Relaxed structures: Fm-3m NaBr(100) on Fm-3m GeTe(100)

5 cells of NaBr(100) on 5 of GeTe(100), with [03-1] along [01-3]; the film is strained by +0.9% and +0.9% in the plane and −0.1% along its normal. The learned potential PET-MAD placed the film on the substrate, for up to three pairs of terminations. DFT then relaxed up to 6 Å on each side of the interface, with the rest of the substrate held and the rest of the film rigid, and the same atoms of each slab alone.

The interface (35 Br, 40 Ge, 35 Na and 40 Te atoms), relaxed in r2SCAN+rVV10:
150
Lattice="4.2036 8.4071 0 -8.4071 4.2036 0 0 0 56" pbc="T T F"
Te -4.203 4.084 7
Te 0.001 4.084 7
Te -4.203 8.287 7
Te 0.001 8.288 7
Te -4.203 12.491 7
Ge -2.101 2.268 7.172
Ge -6.304 6.472 7.172
Ge -2.101 6.472 7.172
Ge 2.103 6.472 7.172
Ge -2.101 10.676 7.172
Ge -0.004 0.092 9.835
Ge -4.208 4.295 9.835
Ge -0.004 4.295 9.835
Ge -4.208 8.499 9.835
Ge -0.004 8.499 9.835
Te -2.101 2.001 9.954
Te -6.305 6.205 9.954
Te -2.101 6.205 9.954
Te 2.102 6.205 9.954
Te -2.101 10.408 9.954
Te 0 0 12.977
Ge -2.102 2.102 12.977
Te -4.204 4.204 12.977
Te 0 4.204 12.977
Ge -6.305 6.305 12.977
Ge -2.102 6.305 12.977
Ge 2.102 6.305 12.977
Te -4.204 8.407 12.977
Te 0 8.407 12.977
Ge -2.102 10.509 12.977
Ge 0 0 15.949
Te -2.102 2.102 15.949
Ge -4.204 4.204 15.949
Ge 0 4.204 15.949
Te -6.305 6.305 15.949
Te -2.102 6.305 15.949
Te 2.102 6.305 15.949
Ge -4.204 8.407 15.949
Ge 0 8.407 15.949
Te -2.102 10.509 15.949
Te 0 0 18.922
Ge -2.102 2.102 18.922
Te -4.204 4.204 18.922
Te 0 4.204 18.922
Ge -6.305 6.305 18.922
Ge -2.102 6.305 18.922
Ge 2.102 6.305 18.922
Te -4.204 8.407 18.922
Te 0 8.407 18.922
Ge -2.102 10.509 18.922
Ge 0 0 21.894
Te -2.102 2.102 21.894
Ge -4.204 4.204 21.894
Ge 0 4.204 21.894
Te -6.305 6.305 21.894
Te -2.102 6.305 21.894
Te 2.102 6.305 21.894
Ge -4.204 8.407 21.894
Ge 0 8.407 21.894
Te -2.102 10.509 21.894
Te -4.208 4.135 24.937
Te -0.005 4.138 24.901
Te -4.207 12.537 24.931
Ge -2.098 2.185 25.035
Ge -6.318 6.398 25.034
Ge -2.099 6.376 25.045
Ge 2.082 6.372 25.048
Te -4.202 8.341 24.952
Te -0.005 8.34 24.961
Ge -2.105 10.59 25.006
Ge 0.01 0.13 27.7
Ge -0.005 4.343 27.71
Ge -4.236 4.359 27.712
Ge -4.181 8.565 27.726
Ge 0.011 8.585 27.739
Te -2.09 2.032 27.857
Te -6.328 6.245 27.852
Te -2.118 6.216 27.867
Te 2.082 6.225 27.867
Te -2.111 10.439 27.92
Br 0.008 4.094 31.142
Na -2.932 4.516 31.347
Br -5.856 4.903 31.33
Na 0.437 7.032 31.331
Na -5.452 7.858 31.334
Br 0.818 9.949 31.334
Na -2.097 10.397 31.35
Br -5.008 10.827 31.345
Na -0.424 1.144 31.352
Br -2.531 7.48 31.353
Na 0.008 4.09 34.218
Na -5.871 4.92 34.248
Na 0.837 9.963 34.249
Na -5.029 10.816 34.25
Br -0.413 1.164 34.256
Br -2.918 4.503 34.256
Br 0.427 7.012 34.254
Na -2.521 7.459 34.252
Br -5.478 7.868 34.254
Br -2.095 10.395 34.283
Na -0.415 1.144 37.193
Br 0.006 4.086 37.193
Na -2.937 4.507 37.193
Br -5.879 4.927 37.193
Na 0.426 7.029 37.193
Br -2.516 7.449 37.193
Na -5.459 7.87 37.193
Br 0.846 9.971 37.193
Na -2.096 10.392 37.193
Br -5.038 10.812 37.193
Br -0.415 1.144 40.134
Na 0.006 4.086 40.134
Br -2.937 4.507 40.134
Na -5.879 4.927 40.134
Br 0.426 7.029 40.134
Na -2.516 7.449 40.134
Br -5.459 7.87 40.134
Na 0.846 9.971 40.134
Br -2.096 10.392 40.134
Na -5.038 10.812 40.134
Na -0.415 1.144 43.075
Br 0.006 4.086 43.075
Na -2.937 4.507 43.075
Br -5.879 4.927 43.075
Na 0.426 7.029 43.075
Br -2.516 7.449 43.075
Na -5.459 7.87 43.075
Br 0.846 9.971 43.075
Na -2.096 10.392 43.075
Br -5.038 10.812 43.075
Br -0.412 1.141 46.001
Na 0.018 4.091 46.036
Br -2.935 4.504 46.001
Na -5.867 4.931 46.036
Br 0.428 7.027 46.001
Na -2.504 7.454 46.036
Br -5.457 7.867 46.001
Na 0.859 9.976 46.036
Br -2.094 10.389 46.001
Na -5.026 10.817 46.036
Na -0.409 1.143 48.891
Na -2.931 4.506 48.891
Na 0.432 7.028 48.891
Na -5.453 7.869 48.891
Na -2.09 10.391 48.891
Br 0.011 4.082 49.017
Br -5.874 4.923 49.017
Br -2.512 7.445 49.017
Br 0.851 9.967 49.017
Br -5.034 10.808 49.017

The strained slab of Fm-3m NaBr(100) alone (35 Br and 35 Na atoms), relaxed in r2SCAN+rVV10:
70
Lattice="4.2036 8.4071 0 -8.4071 4.2036 0 0 0 32" pbc="T T F"
Br 0.009 4.082 7.129
Br -5.872 4.921 7.12
Br -2.514 7.446 7.119
Br 0.851 9.963 7.117
Br -5.032 10.81 7.118
Na -2.932 4.503 7.248
Na 0.431 7.027 7.249
Na -5.455 7.871 7.249
Na -2.09 10.387 7.248
Na -0.407 1.143 7.251
Br -0.413 1.14 10.134
Na 0.008 4.08 10.1
Br -2.934 4.503 10.134
Na -5.873 4.921 10.092
Br 0.426 7.022 10.134
Na -2.515 7.446 10.094
Br -5.46 7.866 10.135
Na 0.845 9.964 10.092
Br -2.095 10.388 10.136
Na -5.036 10.809 10.093
Na -0.418 1.142 13.058
Br 0.002 4.085 13.058
Na -2.94 4.505 13.058
Br -5.883 4.925 13.058
Na 0.423 7.027 13.058
Br -2.52 7.447 13.058
Na -5.462 7.868 13.058
Br 0.843 9.97 13.058
Na -2.099 10.39 13.058
Br -5.042 10.81 13.058
Br -0.418 1.142 15.999
Na 0.002 4.085 15.999
Br -2.94 4.505 15.999
Na -5.883 4.925 15.999
Br 0.423 7.027 15.999
Na -2.52 7.447 15.999
Br -5.462 7.868 15.999
Na 0.843 9.97 15.999
Br -2.099 10.39 15.999
Na -5.042 10.81 15.999
Na -0.418 1.142 18.94
Br 0.002 4.085 18.94
Na -2.94 4.505 18.94
Br -5.883 4.925 18.94
Na 0.423 7.027 18.94
Br -2.52 7.447 18.94
Na -5.462 7.868 18.94
Br 0.843 9.97 18.94
Na -2.099 10.39 18.94
Br -5.042 10.81 18.94
Br -0.416 1.14 21.866
Na 0.015 4.089 21.901
Br -2.938 4.503 21.866
Na -5.87 4.93 21.901
Br 0.425 7.025 21.866
Na -2.507 7.452 21.901
Br -5.46 7.865 21.866
Na 0.856 9.974 21.901
Br -2.097 10.388 21.866
Na -5.029 10.815 21.901
Na -0.412 1.141 24.756
Na -2.934 4.504 24.756
Na 0.429 7.026 24.756
Na -5.456 7.867 24.756
Na -2.093 10.389 24.756
Br 0.007 4.08 24.883
Br -5.878 4.921 24.883
Br -2.515 7.443 24.883
Br 0.848 9.966 24.883
Br -5.037 10.806 24.883
